Relaxed structures from a DFT study of interstitial N at the basal ⟨a⟩ edge dislocation in Co (P63/mmc)

They can include metastable forms and reference structures, such as a clean host or a free molecule. Learned potentials proposed many of the starting structures, and made any amorphous part.

The defect in the dipole's cell (Co744N, net moment 1232.9 μB), relaxed in RPBE with the first 494 atoms held:
745
Lattice="39.1538 0 0 0.0682 24.4975 2.1788 0 0 8.7151" pbc="T T T"
Co 9.427 5.296 0.511
Co 12.111 5.293 0.528
Co 4.012 5.225 0.642
Co 6.728 5.303 0.561
Co 14.832 5.261 0.603
Co 38.115 0.956 0.746
Co 1.569 1.085 0.725
Co 17.309 1.12 0.718
Co 4.181 1.202 0.7
Co 14.694 1.227 0.691
Co 6.795 1.272 0.68
Co 9.428 1.291 0.673
Co 12.07 1.279 0.676
Co 32.853 4.818 0.712
Co 35.397 4.888 0.71
Co 20.113 5.01 0.694
Co 37.952 4.985 0.704
Co 1.378 5.101 0.686
Co 17.511 5.135 0.667
Co 35.516 0.841 0.763
Co 5.88 9.446 0.857
Co 10.704 9.447 0.927
Co 8.297 9.457 0.914
Co 13.114 9.45 0.887
Co 8.098 3.301 1.234
Co 10.758 3.294 1.22
Co 2.815 3.167 1.345
Co 16.056 3.208 1.316
Co 5.452 3.277 1.287
Co 13.414 3.287 1.257
Co 34.178 2.823 1.438
Co 36.756 2.914 1.421
Co 0.197 3.033 1.391
Co 18.688 3.068 1.37
Co 26.546 6.84 1.409
Co 29.05 6.818 1.407
Co 31.555 6.834 1.409
Co 24.046 6.899 1.417
Co 34.058 6.886 1.416
Co 21.556 6.989 1.432
Co 36.555 6.968 1.428
Co 39.034 7.077 1.449
Co 31.516 10.929 1.363
Co 33.972 10.98 1.388
Co 21.711 11.099 1.433
Co 36.426 11.074 1.426
Co 36.335 15.195 1.408
Co 19.091 7.109 1.463
Co 2.326 7.209 1.496
Co 16.668 7.256 1.538
Co 19.27 11.233 1.478
Co 38.873 11.199 1.466
Co 2.159 11.333 1.507
Co 16.831 11.371 1.524
Co 38.774 15.333 1.453
Co 2.073 15.455 1.482
Co 4.541 15.55 1.504
Co 16.923 15.485 1.489
Co 7.018 15.61 1.521
Co 9.498 15.634 1.53
Co 11.977 15.621 1.527
Co 14.454 15.571 1.511
Co 4.726 7.351 1.606
Co 4.603 11.448 1.552
Co 7.053 11.51 1.598
Co 9.497 11.519 1.625
Co 11.937 11.513 1.614
Co 14.385 11.471 1.573
Co 7.105 7.394 1.748
Co 14.284 7.38 1.679
Co 9.499 7.357 1.81
Co 11.901 7.366 1.789
Co 8.084 5.301 2.708
Co 10.768 5.293 2.689
Co 13.466 5.29 2.739
Co 2.685 5.163 2.847
Co 16.184 5.202 2.819
Co 5.364 5.279 2.782
Co 24.104 8.946 2.848
Co 26.58 8.887 2.831
Co 29.059 8.865 2.824
Co 31.539 8.88 2.83
Co 34.017 8.931 2.846
Co 33.962 13.03 2.791
Co 36.408 13.135 2.837
Co 36.248 17.255 2.838
Co 36.815 0.895 2.934
Co 0.264 1.021 2.915
Co 2.875 1.147 2.892
Co 5.487 1.244 2.867
Co 16.001 1.18 2.883
Co 8.109 1.286 2.854
Co 10.75 1.288 2.852
Co 13.384 1.26 2.861
Co 31.582 4.795 2.891
Co 34.124 4.849 2.89
Co 36.673 4.933 2.886
Co 0.084 5.042 2.875
Co 21.398 4.954 2.88
Co 18.818 5.07 2.862
Co 21.639 9.041 2.872
Co 36.488 9.019 2.867
Co 38.945 9.135 2.894
Co 19.189 9.169 2.905
Co 2.234 9.27 2.934
Co 38.848 13.268 2.879
Co 2.138 13.397 2.919
Co 16.854 13.429 2.932
Co 38.682 17.392 2.898
Co 2 17.507 2.923
Co 4.494 17.596 2.936
Co 14.507 17.618 2.94
Co 6.996 17.656 2.944
Co 9.501 17.681 2.947
Co 12.005 17.668 2.946
Co 1.774 21.559 2.94
Co 4.356 21.657 2.92
Co 6.929 21.723 2.91
Co 12.077 21.736 2.91
Co 14.652 21.68 2.919
Co 9.502 21.751 2.907
Co 16.754 9.315 2.956
Co 4.665 9.403 2.997
Co 14.325 9.43 3.032
Co 4.591 13.5 2.958
Co 14.402 13.522 2.971
Co 7.047 13.562 2.987
Co 9.499 13.581 2.998
Co 11.949 13.57 2.994
Co 38.328 21.434 2.974
Co 9.501 9.449 3.107
Co 7.091 9.462 3.068
Co 11.908 9.45 3.091
Co 6.774 3.299 3.437
Co 9.428 3.297 3.399
Co 12.088 3.293 3.412
Co 1.503 3.099 3.549
Co 17.375 3.14 3.523
Co 4.133 3.23 3.496
Co 14.736 3.26 3.465
Co 35.466 2.864 3.609
Co 38.051 2.971 3.586
Co 27.798 6.824 3.586
Co 30.302 6.821 3.586
Co 22.799 6.94 3.602
Co 25.295 6.865 3.591
Co 32.807 6.855 3.591
Co 35.308 6.923 3.6
Co 20.319 7.046 3.622
Co 37.798 7.02 3.615
Co 1.109 7.141 3.646
Co 32.744 10.949 3.552
Co 35.2 11.022 3.585
Co 37.65 11.134 3.625
Co 20.49 11.164 3.634
Co 35.12 15.127 3.555
Co 37.553 15.265 3.612
Co 0.845 15.397 3.647
Co 3.142 19.59 3.646
Co 15.861 19.616 3.647
Co 5.689 19.667 3.643
Co 8.231 19.712 3.642
Co 10.772 19.718 3.642
Co 13.314 19.685 3.644
Co 36.955 23.383 3.635
Co 0.411 23.512 3.613
Co 3.012 23.633 3.595
Co 5.606 23.722 3.579
Co 13.402 23.739 3.573
Co 15.998 23.662 3.589
Co 8.2 23.768 3.565
Co 10.802 23.773 3.561
Co 17.873 7.18 3.671
Co 3.531 7.281 3.721
Co 0.939 11.266 3.665
Co 18.051 11.304 3.68
Co 3.38 11.396 3.708
Co 15.61 11.429 3.727
Co 3.305 15.506 3.672
Co 15.69 15.533 3.68
Co 5.779 15.585 3.692
Co 8.258 15.627 3.706
Co 10.738 15.632 3.709
Co 13.216 15.601 3.699
Co 37.147 19.369 3.677
Co 0.583 19.487 3.654
Co 15.473 7.331 3.782
Co 5.828 11.487 3.755
Co 8.277 11.519 3.794
Co 10.717 11.517 3.803
Co 13.16 11.499 3.775
Co 5.916 7.396 3.861
Co 13.095 7.382 3.925
Co 8.299 7.373 3.97
Co 10.701 7.354 3.988
Co 6.728 5.302 4.919
Co 9.427 5.296 4.868
Co 12.111 5.294 4.886
Co 14.694 1.227 5.049
Co 6.795 1.272 5.037
Co 9.428 1.291 5.031
Co 12.07 1.279 5.034
Co 1.378 5.101 5.043
Co 17.511 5.135 5.024
Co 4.011 5.226 4.999
Co 14.831 5.261 4.96
Co 25.342 8.911 5.017
Co 27.82 8.871 5.004
Co 30.299 8.868 5.004
Co 32.779 8.901 5.016
Co 22.87 8.989 5.038
Co 35.254 8.971 5.035
Co 35.186 13.076 4.993
Co 37.628 13.2 5.037
Co 35.516 0.841 5.121
Co 38.115 0.956 5.104
Co 1.569 1.085 5.083
Co 17.309 1.12 5.075
Co 4.181 1.202 5.058
Co 32.853 4.818 5.07
Co 35.397 4.888 5.068
Co 20.113 5.01 5.052
Co 37.952 4.985 5.061
Co 20.412 9.102 5.065
Co 37.719 9.074 5.058
Co 1.014 9.201 5.09
Co 17.97 9.241 5.106
Co 3.45 9.34 5.14
Co 0.915 13.334 5.078
Co 18.077 13.368 5.088
Co 3.363 13.453 5.117
Co 15.628 13.481 5.131
Co 37.459 17.326 5.054
Co 0.76 17.452 5.092
Co 3.245 17.555 5.109
Co 5.744 17.63 5.119
Co 13.257 17.647 5.123
Co 15.755 17.58 5.113
Co 8.248 17.673 5.125
Co 10.753 17.679 5.126
Co 0.477 21.499 5.134
Co 3.067 21.612 5.108
Co 15.941 21.639 5.106
Co 5.642 21.695 5.093
Co 8.215 21.742 5.087
Co 10.789 21.749 5.087
Co 13.364 21.713 5.092
Co 5.88 9.446 5.214
Co 15.539 9.382 5.171
Co 13.114 9.45 5.245
Co 5.819 13.536 5.153
Co 8.274 13.576 5.174
Co 10.724 13.579 5.176
Co 13.175 13.552 5.164
Co 37.018 21.367 5.176
Co 10.704 9.447 5.285
Co 8.297 9.457 5.272
Co 5.452 3.278 5.645
Co 8.099 3.301 5.591
Co 10.759 3.294 5.577
Co 13.414 3.287 5.615
Co 0.197 3.033 5.748
Co 18.688 3.068 5.727
Co 2.815 3.167 5.703
Co 16.056 3.208 5.674
Co 31.516 10.929 5.72
Co 33.972 10.98 5.746
Co 6.902 23.75 5.75
Co 9.5 23.775 5.739
Co 12.103 23.761 5.744
Co 34.178 2.823 5.795
Co 36.756 2.914 5.778
Co 26.546 6.84 5.767
Co 29.05 6.818 5.765
Co 31.555 6.834 5.767
Co 24.046 6.899 5.774
Co 34.058 6.886 5.774
Co 21.556 6.989 5.789
Co 36.555 6.968 5.786
Co 19.091 7.109 5.82
Co 39.034 7.077 5.806
Co 21.711 11.099 5.791
Co 36.426 11.074 5.784
Co 19.27 11.233 5.835
Co 38.873 11.199 5.823
Co 36.335 15.195 5.766
Co 38.774 15.333 5.81
Co 2.073 15.455 5.839
Co 16.923 15.485 5.847
Co 38.447 19.429 5.842
Co 1.865 19.542 5.828
Co 4.416 19.633 5.823
Co 6.96 19.694 5.821
Co 9.501 19.72 5.82
Co 12.043 19.706 5.822
Co 14.587 19.655 5.824
Co 38.261 23.447 5.803
Co 1.712 23.575 5.783
Co 4.309 23.683 5.766
Co 14.7 23.706 5.76
Co 2.326 7.209 5.854
Co 16.668 7.256 5.895
Co 2.159 11.333 5.865
Co 4.603 11.448 5.91
Co 16.831 11.371 5.882
Co 14.385 11.471 5.93
Co 4.541 15.55 5.861
Co 7.018 15.61 5.879
Co 9.498 15.634 5.888
Co 11.977 15.621 5.884
Co 14.454 15.571 5.869
Co 4.726 7.352 5.964
Co 14.284 7.38 6.036
Co 7.053 11.51 5.956
Co 9.497 11.519 5.982
Co 11.937 11.513 5.972
Co 7.105 7.393 6.106
Co 11.901 7.366 6.147
Co 9.498 7.357 6.167
Co 10.768 5.293 7.047
Co 5.364 5.28 7.14
Co 8.084 5.301 7.065
Co 13.467 5.29 7.097
Co 33.962 13.03 7.148
Co 2.875 1.147 7.249
Co 5.487 1.244 7.225
Co 16.001 1.18 7.24
Co 8.109 1.286 7.211
Co 10.75 1.288 7.21
Co 13.385 1.26 7.218
Co 31.582 4.795 7.249
Co 34.124 4.849 7.248
Co 36.673 4.933 7.244
Co 0.084 5.042 7.233
Co 21.398 4.954 7.237
Co 18.818 5.07 7.22
Co 2.685 5.163 7.205
Co 16.184 5.202 7.176
Co 24.104 8.946 7.205
Co 26.58 8.887 7.188
Co 29.059 8.865 7.181
Co 31.539 8.88 7.188
Co 34.017 8.931 7.204
Co 21.639 9.041 7.229
Co 36.488 9.019 7.225
Co 36.408 13.135 7.194
Co 38.848 13.268 7.237
Co 36.248 17.255 7.195
Co 36.815 0.895 7.292
Co 0.264 1.021 7.273
Co 38.945 9.135 7.252
Co 19.189 9.169 7.262
Co 2.234 9.27 7.291
Co 16.754 9.314 7.314
Co 2.138 13.397 7.276
Co 16.854 13.429 7.289
Co 4.591 13.5 7.315
Co 14.402 13.522 7.328
Co 7.047 13.562 7.345
Co 38.682 17.392 7.256
Co 2 17.507 7.28
Co 4.494 17.596 7.293
Co 14.507 17.618 7.297
Co 6.996 17.656 7.302
Co 9.501 17.681 7.305
Co 12.005 17.668 7.304
Co 38.328 21.434 7.332
Co 1.774 21.558 7.298
Co 4.356 21.658 7.278
Co 6.929 21.723 7.268
Co 12.077 21.736 7.267
Co 14.652 21.68 7.276
Co 9.502 21.751 7.265
Co 4.665 9.403 7.354
Co 14.325 9.43 7.389
Co 7.091 9.461 7.426
Co 11.908 9.45 7.449
Co 9.499 13.581 7.356
Co 11.949 13.57 7.351
Co 9.501 9.449 7.464
Co 6.773 3.299 7.794
Co 9.428 3.296 7.756
Co 12.088 3.293 7.769
Co 14.736 3.26 7.823
Co 38.051 2.971 7.944
Co 1.503 3.099 7.906
Co 17.375 3.14 7.881
Co 4.133 3.23 7.853
Co 27.798 6.824 7.944
Co 30.302 6.821 7.944
Co 25.295 6.865 7.948
Co 32.807 6.855 7.948
Co 32.744 10.949 7.909
Co 35.2 11.022 7.943
Co 35.12 15.127 7.912
Co 5.605 23.722 7.937
Co 13.402 23.739 7.93
Co 15.998 23.662 7.947
Co 8.2 23.768 7.922
Co 10.802 23.773 7.919
Co 35.466 2.864 7.967
Co 22.799 6.94 7.959
Co 35.308 6.923 7.958
Co 20.319 7.046 7.98
Co 37.798 7.02 7.973
Co 1.109 7.141 8.003
Co 17.873 7.18 8.028
Co 37.65 11.134 7.982
Co 20.49 11.164 7.992
Co 0.939 11.266 8.022
Co 18.051 11.304 8.037
Co 37.553 15.265 7.969
Co 0.845 15.397 8.005
Co 3.305 15.506 8.03
Co 15.69 15.532 8.037
Co 5.779 15.585 8.049
Co 37.147 19.368 8.035
Co 0.583 19.487 8.012
Co 3.142 19.59 8.003
Co 15.861 19.616 8.005
Co 5.689 19.667 8
Co 8.231 19.712 7.999
Co 10.772 19.718 8
Co 13.314 19.685 8.001
Co 36.955 23.383 7.993
Co 0.411 23.512 7.971
Co 3.012 23.633 7.953
Co 3.531 7.281 8.078
Co 15.473 7.33 8.139
Co 3.38 11.396 8.066
Co 15.61 11.429 8.085
Co 5.828 11.487 8.112
Co 13.16 11.5 8.132
Co 8.258 15.627 8.063
Co 10.738 15.632 8.067
Co 13.216 15.601 8.056
Co 5.916 7.397 8.218
Co 8.276 11.519 8.152
Co 10.717 11.517 8.16
Co 8.298 7.372 8.327
Co 10.701 7.354 8.346
Co 13.095 7.382 8.282
Co 35.186 13.076 9.35
Co 25.342 8.911 9.374
Co 27.82 8.871 9.362
Co 30.299 8.868 9.361
Co 32.779 8.901 9.373
Co 22.87 8.989 9.395
Co 35.254 8.971 9.392
Co 20.412 9.102 9.423
Co 37.719 9.074 9.416
Co 1.014 9.201 9.448
Co 37.628 13.2 9.395
Co 0.915 13.334 9.435
Co 18.077 13.368 9.446
Co 37.459 17.326 9.411
Co 0.76 17.452 9.449
Co 5.642 21.695 9.45
Co 8.215 21.742 9.444
Co 10.789 21.749 9.444
Co 13.364 21.713 9.449
Co 17.97 9.241 9.464
Co 3.45 9.34 9.498
Co 15.539 9.382 9.529
Co 3.363 13.453 9.475
Co 5.819 13.536 9.511
Co 15.628 13.481 9.489
Co 8.274 13.576 9.531
Co 10.724 13.579 9.534
Co 13.175 13.551 9.521
Co 3.245 17.555 9.466
Co 5.744 17.63 9.477
Co 13.257 17.647 9.48
Co 15.755 17.58 9.471
Co 8.248 17.673 9.482
Co 10.753 17.679 9.484
Co 37.018 21.367 9.533
Co 0.477 21.499 9.492
Co 3.066 21.612 9.465
Co 15.941 21.639 9.463
Co 1.712 23.575 10.14
Co 4.309 23.683 10.124
Co 6.902 23.75 10.108
Co 14.7 23.706 10.117
Co 9.5 23.776 10.097
Co 12.103 23.761 10.102
Co 38.447 19.429 10.2
Co 1.865 19.542 10.185
Co 4.416 19.632 10.18
Co 6.96 19.694 10.178
Co 9.501 19.72 10.178
Co 12.043 19.706 10.179
Co 14.587 19.655 10.181
Co 38.261 23.447 10.16
Co 19.921 0.991 0.74
Co 25.227 4.829 0.709
Co 27.77 4.786 0.711
Co 30.311 4.783 0.712
Co 22.678 4.906 0.704
Co 27.724 0.735 0.791
Co 30.327 0.73 0.792
Co 25.123 0.781 0.777
Co 32.924 0.764 0.778
Co 22.526 0.87 0.759
Co 24.25 15.09 1.349
Co 33.906 15.072 1.341
Co 29.032 2.749 1.446
Co 23.879 2.841 1.43
Co 26.456 2.774 1.441
Co 31.606 2.767 1.445
Co 21.294 2.942 1.407
Co 26.615 10.931 1.365
Co 29.067 10.913 1.357
Co 24.16 10.993 1.393
Co 21.82 15.229 1.416
Co 19.38 15.365 1.46
N 26.378 20.121 2.33
Co 29.088 17.136 2.549
Co 26.695 17.022 2.604
Co 31.48 17.112 2.585
Co 29.074 12.969 2.729
Co 31.514 12.98 2.748
Co 24.315 17.133 2.74
Co 33.857 17.121 2.714
Co 24.176 13.038 2.795
Co 26.631 12.977 2.753
Co 21.736 13.164 2.843
Co 23.825 0.818 2.946
Co 34.22 0.797 2.95
Co 21.223 0.927 2.928
Co 18.614 1.057 2.908
Co 26.499 4.803 2.889
Co 29.04 4.779 2.891
Co 23.953 4.864 2.886
Co 19.298 13.301 2.888
Co 21.916 17.288 2.851
Co 19.477 17.423 2.902
Co 17.001 17.533 2.926
Co 17.228 21.59 2.934
Co 29.026 0.726 2.972
Co 31.628 0.741 2.965
Co 26.423 0.751 2.964
Co 22.437 21.337 3.007
Co 35.706 21.301 3.021
Co 19.818 21.47 2.961
Co 25.038 21.241 3.095
Co 27.789 21.225 3.132
Co 30.425 21.203 3.119
Co 33.071 21.21 3.075
Co 27.88 15.027 3.443
Co 30.282 15.037 3.437
Co 27.842 10.918 3.538
Co 30.291 10.916 3.537
Co 25.458 15.025 3.492
Co 32.693 15.04 3.484
Co 25.168 2.804 3.615
Co 27.744 2.758 3.623
Co 30.319 2.752 3.625
Co 32.892 2.79 3.621
Co 22.589 2.887 3.599
Co 19.993 3.003 3.569
Co 22.934 11.041 3.592
Co 25.387 10.957 3.556
Co 23.034 15.153 3.566
Co 20.601 15.298 3.619
Co 21.203 23.418 3.626
Co 18.595 23.548 3.606
Co 18.154 15.428 3.654
Co 34.499 19.246 3.73
Co 23.575 19.252 3.725
Co 20.984 19.402 3.668
Co 18.41 19.518 3.653
Co 26.445 23.239 3.684
Co 29.095 23.209 3.682
Co 31.73 23.223 3.676
Co 23.814 23.296 3.655
Co 34.345 23.276 3.66
Co 31.789 19.194 3.807
Co 26.421 19.121 3.893
Co 29.144 19.186 3.868
Co 27.886 17.128 4.741
Co 30.289 17.121 4.737
Co 25.493 17.058 4.841
Co 32.671 17.098 4.82
Co 27.853 12.967 4.918
Co 30.292 12.975 4.913
Co 32.738 12.997 4.947
Co 25.403 12.999 4.955
Co 22.955 13.095 4.998
Co 20.517 13.232 5.044
Co 23.116 17.204 4.986
Co 35.049 17.182 4.963
Co 27.725 0.732 5.147
Co 30.328 0.728 5.149
Co 25.123 0.778 5.131
Co 32.925 0.762 5.136
Co 22.524 0.869 5.115
Co 19.92 0.991 5.097
Co 25.226 4.829 5.067
Co 27.77 4.786 5.069
Co 30.311 4.783 5.07
Co 22.678 4.906 5.062
Co 20.701 17.359 5.061
Co 18.242 17.481 5.095
Co 18.521 21.532 5.125
Co 34.388 21.244 5.227
Co 23.747 21.266 5.217
Co 21.125 21.402 5.159
Co 26.42 21.213 5.321
Co 29.1 21.206 5.299
Co 31.749 21.198 5.277
Co 26.671 15.023 5.637
Co 29.078 15.041 5.611
Co 31.486 15.032 5.636
Co 26.615 10.931 5.723
Co 29.067 10.913 5.715
Co 24.243 15.078 5.713
Co 33.906 15.072 5.698
Co 29.032 2.749 5.803
Co 23.88 2.84 5.787
Co 26.456 2.775 5.798
Co 31.606 2.767 5.802
Co 21.294 2.942 5.764
Co 24.16 10.993 5.752
Co 21.816 15.222 5.776
Co 19.378 15.366 5.817
Co 19.695 19.461 5.837
Co 17.133 19.569 5.828
Co 33.039 23.241 5.848
Co 25.127 23.255 5.842
Co 35.65 23.325 5.826
Co 22.511 23.355 5.816
Co 19.899 23.482 5.794
Co 17.295 23.61 5.776
Co 24.995 19.21 5.924
Co 22.291 19.333 5.865
Co 35.834 19.305 5.877
Co 27.769 23.214 5.857
Co 30.414 23.213 5.856
Co 27.759 19.202 6.012
Co 30.443 19.197 6.017
Co 33.138 19.204 5.952
Co 26.699 17.1 6.939
Co 29.089 17.143 6.903
Co 31.483 17.109 6.944
Co 26.629 12.98 7.112
Co 29.073 12.973 7.089
Co 31.513 12.98 7.106
Co 24.317 17.144 7.091
Co 33.859 17.12 7.071
Co 26.499 4.802 7.247
Co 29.04 4.779 7.248
Co 23.953 4.863 7.243
Co 24.178 13.043 7.157
Co 21.737 13.163 7.201
Co 19.299 13.302 7.245
Co 21.918 17.286 7.211
Co 29.026 0.724 7.329
Co 31.628 0.742 7.321
Co 23.825 0.815 7.303
Co 26.423 0.75 7.317
Co 34.22 0.797 7.307
Co 21.222 0.929 7.285
Co 18.614 1.058 7.265
Co 19.477 17.423 7.261
Co 17.001 17.533 7.284
Co 19.819 21.469 7.319
Co 17.228 21.589 7.291
Co 25.076 21.224 7.416
Co 33.069 21.208 7.434
Co 22.43 21.334 7.361
Co 35.705 21.301 7.378
Co 27.762 21.203 7.468
Co 30.427 21.199 7.473
Co 25.461 15.048 7.847
Co 27.876 15.032 7.793
Co 30.281 15.042 7.795
Co 32.694 15.04 7.842
Co 19.993 3.004 7.927
Co 27.841 10.917 7.894
Co 30.291 10.917 7.895
Co 22.934 11.042 7.95
Co 25.388 10.956 7.913
Co 23.034 15.157 7.925
Co 25.169 2.802 7.973
Co 27.743 2.756 7.98
Co 30.319 2.753 7.982
Co 32.892 2.791 7.979
Co 22.588 2.887 7.957
Co 20.6 15.297 7.977
Co 18.154 15.428 8.012
Co 20.991 19.4 8.028
Co 18.412 19.517 8.01
Co 26.444 23.232 8.019
Co 29.093 23.21 8.031
Co 31.73 23.218 8.033
Co 23.815 23.302 8.003
Co 34.345 23.276 8.017
Co 21.203 23.417 7.984
Co 18.596 23.548 7.963
Co 26.355 19.179 8.095
Co 34.498 19.245 8.087
Co 23.623 19.275 8.062
Co 29.089 19.202 8.196
Co 31.777 19.192 8.171
Co 27.888 17.112 9.088
Co 30.285 17.135 9.093
Co 25.515 17.095 9.192
Co 32.67 17.098 9.178
Co 25.402 13.001 9.31
Co 27.855 12.968 9.272
Co 30.293 12.976 9.271
Co 32.738 12.997 9.304
Co 23.128 17.222 9.339
Co 35.049 17.182 9.32
Co 22.956 13.1 9.357
Co 20.518 13.232 9.402
Co 20.705 17.358 9.42
Co 18.243 17.481 9.453
Co 26.418 21.244 9.541
Co 23.719 21.29 9.548
Co 21.118 21.404 9.517
Co 18.52 21.533 9.482
Co 29.129 21.219 9.64
Co 31.753 21.197 9.638
Co 34.39 21.245 9.584
Co 26.672 15.013 9.988
Co 29.079 15.043 9.967
Co 31.485 15.036 9.992
Co 17.295 23.61 10.133
Co 22.291 19.338 10.217
Co 35.834 19.306 10.235
Co 19.693 19.461 10.195
Co 17.133 19.569 10.185
Co 27.776 23.22 10.209
Co 30.419 23.215 10.216
Co 33.04 23.242 10.206
Co 25.117 23.261 10.196
Co 35.651 23.325 10.183
Co 22.503 23.36 10.176
Co 19.897 23.485 10.152
Co 24.908 19.197 10.256
Co 33.146 19.205 10.305
Co 27.83 19.156 10.354
Co 30.432 19.199 10.372
